Relaxed crystal structures

Mn3(AsO4)2 (I-4), relaxed in r2SCAN+U:
{"group": "I-4", "cell": {"a": 7.001, "c": 19.68}, "sites": [["Mn", "2b", 0, 0, 0.5], ["Mn", "4e", 0, 0, 0.2318], ["Mn", "4f", 0, 0.5, 0.0209], ["Mn", "8g", 0.2407, 0.2433, 0.1267], ["As", "2a", 0, 0, 0], ["As", "2c", 0, 0.5, 0.25], ["As", "8g", 0.6586, 0.2545, 0.1244], ["O", "8g", 0.0615, 0.2025, 0.042], ["O", "8g", 0.0493, 0.2978, 0.2064], ["O", "8g", 0.4998, 0.2961, 0.1874], ["O", "8g", 0.5041, 0.2258, 0.0555], ["O", "8g", 0.2255, 0.545, 0.0985], ["O", "8g", 0.2159, 0.9427, 0.1425]]}
